Relaxed structures: Fm-3m Pt(111) on Pm-3m YZn(111)

13 cells of Pt(111) on 4 of YZn(111), with [4-1-3] along [10-1]; the film is strained by +0.2% and +0.2% in the plane and +0.0% along its normal. The learned potential PET-MAD placed the film on the substrate, for up to three pairs of terminations. DFT then relaxed up to 6 Å on each side of the interface, with the rest of the substrate held and the rest of the film rigid, and the same atoms of each slab alone.

The interface (Pt78Y24Zn24), relaxed in r2SCAN+rVV10:
126
Lattice="10.0492 0 0 -5.0246 8.7029 0 0 0 38.4" pbc="T T F"
Zn 0 2.901 7.112
Zn 5.025 2.901 7.112
Zn -2.512 7.252 7.112
Zn 2.513 7.252 7.112
Y 2.513 1.448 7.766
Y 7.538 1.448 7.766
Y 0.001 5.799 7.766
Y 5.025 5.799 7.766
Zn 2.51 4.349 8.686
Zn 7.535 4.349 8.686
Zn -0.002 8.701 8.686
Zn 5.023 8.701 8.686
Y -0.001 2.898 9.861
Y 5.024 2.898 9.861
Y -2.513 7.25 9.861
Y 2.512 7.25 9.861
Zn 2.514 1.452 10.851
Zn 7.538 1.452 10.851
Zn 0.001 5.803 10.851
Zn 5.026 5.803 10.851
Y 0 0 11.876
Y 5.025 0 11.876
Y -2.512 4.351 11.876
Y 2.512 4.351 11.876
Zn 2.516 7.239 12.671
Zn 0.013 2.872 12.939
Zn 5.019 2.867 12.935
Zn -2.55 7.343 13.076
Y 7.487 1.575 13.883
Y -0.062 5.728 13.889
Y 5.095 5.65 13.931
Y 2.576 1.548 14.069
Zn -2.484 4.33 14.855
Zn -4.801 8.576 14.868
Zn 5.009 0.025 15.02
Zn 2.45 4.406 15.262
Y 2.587 7.394 15.454
Y 0.002 2.622 16.118
Y -2.356 7.364 16.213
Y 4.838 2.804 16.47
Zn 4.52 5.729 16.836
Zn 0.361 5.975 16.806
Zn 7.443 1.222 16.886
Zn 2.417 1.395 17.599
Y -2.497 4.389 17.785
Pt 2.542 7.035 18.022
Y 5.124 8.267 18.502
Y 0.183 8.662 18.455
Pt -1.061 2.12 18.63
Y 2.152 4.293 18.739
Pt 4.998 4.438 18.941
Pt -1.149 6.392 18.874
Pt 6.411 2.279 19.097
Pt 3.832 2.222 19.627
Pt -2.382 8.543 19.701
Pt 7.66 0.145 19.94
Pt 1.112 1.991 19.987
Pt -0.429 4.168 20.027
Pt -3.444 6.179 20.017
Pt 1.123 6.421 20.182
Pt 3.938 6.423 20.208
Pt 4.815 3.813 21.762
Pt 6.738 1.844 21.922
Pt -2.56 4.454 22.05
Pt 4.039 1.126 22.07
Pt -0.612 2.425 22.11
Pt -1.786 7.152 22.051
Pt 1.35 0.425 22.184
Pt 2.16 3.121 22.192
Pt 0.926 7.974 22.268
Pt 3.679 8.45 22.288
Pt 0.082 5.181 22.356
Pt 2.716 5.758 22.381
Pt 5.513 6.428 22.372
Pt 5.213 2.223 24.336
Pt -0.201 0.906 24.449
Pt 7.911 2.889 24.383
Pt 5.957 4.815 24.435
Pt -0.653 8.272 24.429
Pt 7.112 0.283 24.486
Pt 2.509 1.557 24.474
Pt 0.57 3.557 24.476
Pt 3.307 4.189 24.453
Pt -1.46 5.577 24.475
Pt 1.262 6.28 24.537
Pt 4.008 6.909 24.539
Pt -3.321 7.582 24.473
Pt 5.591 0.658 26.71
Pt 8.296 1.327 26.71
Pt 0.953 1.997 26.71
Pt 3.658 2.666 26.71
Pt 6.364 3.336 26.71
Pt -0.98 4.005 26.71
Pt 1.726 4.674 26.71
Pt 4.431 5.344 26.71
Pt -2.912 6.013 26.71
Pt -0.207 6.683 26.71
Pt 2.499 7.352 26.71
Pt 5.204 8.022 26.71
Pt -2.139 8.691 26.71
Pt 1.34 0.434 28.957
Pt 4.045 1.104 28.957
Pt 6.751 1.773 28.957
Pt -0.593 2.443 28.957
Pt 2.113 3.112 28.957
Pt 4.818 3.781 28.957
Pt -2.525 4.451 28.957
Pt 0.18 5.12 28.957
Pt 2.886 5.79 28.957
Pt 5.591 6.459 28.957
Pt -1.752 7.129 28.957
Pt 0.953 7.798 28.957
Pt 3.659 8.468 28.957
Pt 7.134 0.212 31.243
Pt -0.209 0.881 31.243
Pt 2.496 1.551 31.243
Pt 5.202 2.22 31.243
Pt 7.907 2.89 31.243
Pt 0.564 3.559 31.243
Pt 3.269 4.229 31.243
Pt 5.975 4.898 31.243
Pt -1.369 5.567 31.243
Pt 1.337 6.237 31.243
Pt 4.042 6.906 31.243
Pt -3.302 7.576 31.243
Pt -0.596 8.245 31.243

The strained slab of Fm-3m Pt(111) alone (Pt78), relaxed in r2SCAN+rVV10:
78
Lattice="10.0492 0 0 -5.0246 8.7029 0 0 0 25.6" pbc="T T F"
Pt 5.551 0.666 7.145
Pt 8.257 1.336 7.145
Pt 0.913 2.005 7.145
Pt 3.619 2.675 7.145
Pt 6.324 3.344 7.145
Pt -1.02 4.014 7.145
Pt 1.686 4.683 7.145
Pt 4.391 5.353 7.145
Pt -2.952 6.022 7.145
Pt -0.247 6.691 7.145
Pt 2.459 7.361 7.145
Pt 5.165 8.03 7.145
Pt -2.179 8.7 7.145
Pt 1.301 0.44 9.431
Pt 4.006 1.11 9.431
Pt 6.712 1.779 9.431
Pt -0.632 2.449 9.431
Pt 2.074 3.118 9.431
Pt 4.779 3.788 9.431
Pt -2.564 4.457 9.431
Pt 0.141 5.127 9.431
Pt 2.847 5.796 9.431
Pt 5.552 6.465 9.431
Pt -1.791 7.135 9.431
Pt 0.914 7.804 9.431
Pt 3.62 8.474 9.431
Pt 7.099 0.217 11.677
Pt -0.245 0.887 11.677
Pt 2.461 1.556 11.677
Pt 5.166 2.226 11.677
Pt 7.872 2.895 11.677
Pt 0.528 3.564 11.677
Pt 3.234 4.234 11.677
Pt 5.939 4.903 11.677
Pt -1.404 5.573 11.677
Pt 1.301 6.242 11.677
Pt 4.007 6.912 11.677
Pt -3.337 7.581 11.677
Pt -0.631 8.251 11.677
Pt 5.556 0.664 13.922
Pt 8.261 1.333 13.922
Pt 0.918 2.003 13.922
Pt 3.623 2.672 13.922
Pt 6.329 3.342 13.922
Pt -1.015 4.011 13.922
Pt 1.691 4.681 13.922
Pt 4.396 5.35 13.922
Pt -2.947 6.02 13.922
Pt -0.242 6.689 13.922
Pt 2.464 7.359 13.922
Pt 5.169 8.028 13.922
Pt -2.174 8.697 13.922
Pt 1.305 0.441 16.169
Pt 4.01 1.11 16.169
Pt 6.716 1.78 16.169
Pt -0.628 2.449 16.169
Pt 2.078 3.119 16.169
Pt 4.783 3.788 16.169
Pt -2.56 4.457 16.169
Pt 0.145 5.127 16.169
Pt 2.851 5.796 16.169
Pt 5.556 6.466 16.169
Pt -1.787 7.135 16.169
Pt 0.918 7.805 16.169
Pt 3.624 8.474 16.169
Pt 7.099 0.218 18.455
Pt -0.244 0.888 18.455
Pt 2.461 1.557 18.455
Pt 5.167 2.227 18.455
Pt 7.872 2.896 18.455
Pt 0.529 3.566 18.455
Pt 3.234 4.235 18.455
Pt 5.94 4.904 18.455
Pt -1.404 5.574 18.455
Pt 1.302 6.243 18.455
Pt 4.007 6.913 18.455
Pt -3.336 7.582 18.455
Pt -0.631 8.252 18.455

The interface (Pt78Y24Zn24), relaxed in r2SCAN+rVV10:
126
Lattice="10.0492 0 0 -5.0246 8.7029 0 0 0 38.4" pbc="T T F"
Y 2.509 4.349 7.108
Y 7.533 4.349 7.108
Y -0.003 8.7 7.108
Y 5.021 8.7 7.108
Zn -0.001 2.898 7.99
Zn 5.023 2.898 7.99
Zn -2.514 7.249 7.99
Zn 2.511 7.249 7.99
Y 2.515 1.448 9.041
Y 7.539 1.448 9.041
Y 0.002 5.799 9.041
Y 5.027 5.799 9.041
Zn 0.002 0 10.066
Zn 5.027 0 10.066
Zn -2.51 4.352 10.066
Zn 2.514 4.352 10.066
Y -0.001 2.899 11.113
Y 5.024 2.899 11.113
Y -2.514 7.25 11.113
Y 2.511 7.25 11.113
Zn 2.512 1.45 12.119
Zn 7.537 1.45 12.119
Zn 0 5.802 12.119
Zn 5.025 5.802 12.119
Y -2.501 4.356 13.119
Y 2.509 4.37 13.12
Y -0.004 8.685 13.127
Y 5.021 8.698 13.134
Zn 5.033 2.893 14.122
Zn 0.101 2.868 14.274
Zn -2.567 7.188 14.279
Zn 2.495 7.331 14.293
Y 2.578 1.421 15.085
Y 7.542 1.52 15.084
Y 0 5.788 15.066
Y 4.967 5.758 15.085
Zn -0.001 0.005 16.164
Zn 2.216 4.079 16.186
Zn -2.602 4.75 16.2
Zn 0.419 8.55 16.198
Y 5.039 2.889 17.506
Y -0.582 2.867 17.624
Y 2.854 6.746 17.623
Y -2.241 7.79 17.618
Zn 0.007 5.804 17.945
Zn 7.127 0.866 17.979
Zn 2.237 2.119 17.981
Zn 5.756 5.711 17.983
Pt 5.008 8.681 18.668
Pt 5.433 1.333 19.894
Pt 3.489 3.332 19.899
Pt 6.189 4.012 19.897
Pt -1.161 4.662 19.893
Pt 1.58 5.362 19.893
Pt -0.402 7.39 19.889
Pt 2.684 0.652 19.966
Pt 8.165 1.985 19.971
Pt 0.798 2.663 19.994
Pt 4.261 6.04 19.974
Pt -3.117 6.698 19.991
Pt 2.336 8.052 19.994
Pt 8.555 0.441 22.217
Pt 1.154 1.084 22.213
Pt 3.878 1.782 22.243
Pt 6.586 2.451 22.238
Pt -0.755 3.127 22.248
Pt 4.65 4.452 22.245
Pt 0.008 5.805 22.228
Pt 2.71 6.471 22.248
Pt 5.401 7.17 22.213
Pt -1.92 7.807 22.245
Pt 1.946 3.798 22.264
Pt -2.697 5.13 22.256
Pt 0.784 8.477 22.264
Pt 4.286 0.224 24.506
Pt 6.997 0.886 24.51
Pt -0.343 1.559 24.489
Pt 2.356 2.23 24.509
Pt 5.066 2.898 24.506
Pt 7.766 3.563 24.5
Pt 0.419 4.24 24.511
Pt 3.136 4.909 24.505
Pt 5.838 5.58 24.508
Pt -1.505 6.248 24.506
Pt 1.197 6.91 24.508
Pt 3.902 7.588 24.49
Pt -3.445 8.252 24.485
Pt 2.767 0.664 26.74
Pt 5.473 1.333 26.74
Pt 8.178 2.003 26.74
Pt 0.835 2.672 26.74
Pt 3.54 3.342 26.74
Pt 6.246 4.011 26.74
Pt -1.098 4.681 26.74
Pt 1.608 5.35 26.74
Pt 4.313 6.019 26.74
Pt -3.03 6.689 26.74
Pt -0.325 7.358 26.74
Pt 2.381 8.028 26.74
Pt -4.963 8.697 26.74
Pt 8.565 0.441 28.987
Pt 1.222 1.11 28.987
Pt 3.927 1.779 28.987
Pt 6.633 2.449 28.987
Pt -0.711 3.118 28.987
Pt 1.995 3.788 28.987
Pt 4.7 4.457 28.987
Pt -2.643 5.127 28.987
Pt 0.062 5.796 28.987
Pt 2.768 6.465 28.987
Pt 5.473 7.135 28.987
Pt -1.87 7.804 28.987
Pt 0.835 8.474 28.987
Pt 4.311 0.218 31.273
Pt 7.016 0.888 31.273
Pt -0.327 1.557 31.273
Pt 2.378 2.227 31.273
Pt 5.084 2.896 31.273
Pt 7.789 3.565 31.273
Pt 0.446 4.235 31.273
Pt 3.151 4.904 31.273
Pt 5.857 5.574 31.273
Pt -1.487 6.243 31.273
Pt 1.219 6.913 31.273
Pt 3.924 7.582 31.273
Pt -3.419 8.252 31.273
